Cs2MnCdBr6 (P-3m1)

This crystal was modelled from FrMnBr3 (P63/mmc; itself a constructed crystal) by replacing Fr by Cs, then making a 1 + 1 superlattice of Mn and Cd (0001) planes (on the ordered crystal's own axes).

Our DFT code relaxed the cell in HSE06, with our DFT code's soft PAW datasets, plane waves to 420 eV, Gaussian smearing of 0.02 eV. A copy was also relaxed with r2SCAN (our DFT code) and LDA+U (our DFT code; an effective U of 4.5 eV on Mn d (orthogonalised atomic orbitals)).

Computing times, on virtual CPUs of a shared AMD EPYC server
Method | k-points | One run
HSE06 (our DFT code) | 4×4×4 | 60 s on 6 CPUs
r2SCAN (our DFT code) | 4×4×4 | 77 s on 1 CPU
LDA+U (our DFT code) | 4×4×4 | 27 s on 1 CPU
r2SCAN+rVV10 (our DFT code) | 4×4×4 | 84 s on 2 CPUs
DD-r2SCANH (our DFT code) | 2×2×2 | 62 s on 2 CPUs
PBEsol+DMFT (w2dynamics) | 6×6×6 | not given
One run is the wall time to compute the 10-atom cell from scratch, at fixed geometry with those k-points, plus any analysis of its bands, orbitals and charges, which differs between methods. One run of DD-r2SCANH (our DFT code) leaves out the run for its permittivity. DMFT's k-points and times are for primitive cells, which can have fewer atoms, and one run covers its bands and all the iterations of its loop.

The formation energy's elemental references include the Br2 molecule and antiferromagnetic fcc Mn. The spins were started parallel, and another order may lie lower.

data_Cs2MnCdBr6
_symmetry_space_group_name_H-M 'P-3m1'
_symmetry_Int_Tables_number 164
_cell_length_a 7.811
_cell_length_b 7.811
_cell_length_c 6.726
_cell_angle_alpha 90
_cell_angle_beta 90
_cell_angle_gamma 120
loop_
_atom_site_label
_atom_site_fract_x
_atom_site_fract_y
_atom_site_fract_z
Cd1 0 0 0
Mn1 0 0 0.5
Br1 0.3208 0.1604 0.2581
Cs1 0.3333 0.6667 0.253

Band gap (eV): HSE06 gives 3.96, r2SCAN gives 3.05, LDA+U gives 2.70
Formation energy (eV/atom): HSE06 gives −1.566, r2SCAN gives −1.673
Spin moment per atom (μB): HSE06 gives 0.50, r2SCAN gives 0.50, LDA+U gives 0.50
Volume per atom (Å³): HSE06 gives 35.54, r2SCAN gives 34.29, LDA+U gives 30.48

The hybrid DD-r2SCANH in our DFT code disagrees on the band gap, giving 5.45 eV. LDA+SOC in the program VASP disagrees on the band gap, giving 1.68 eV. Dynamical mean-field theory (PBEsol+DMFT in w2dynamics; U = 6.8 eV and J = 0.76 eV on Mn d; a static U of 3 eV on Br p) describes the paramagnet at 600 K. Such results depend on U and J, and a gap is typically 0.6 eV off. The paramagnet is an insulator, whose states are 30% Mn d just below the gap and 0% just above. It has a gap of about 3.4 eV and unscreened d moments of up to 4.9 μB.

At 0 K, PBEsol in our DFT code finds no imaginary vibration at the zone centre, though the machine-learned potential PET-OMat-S finds almost no stiffness against one strain.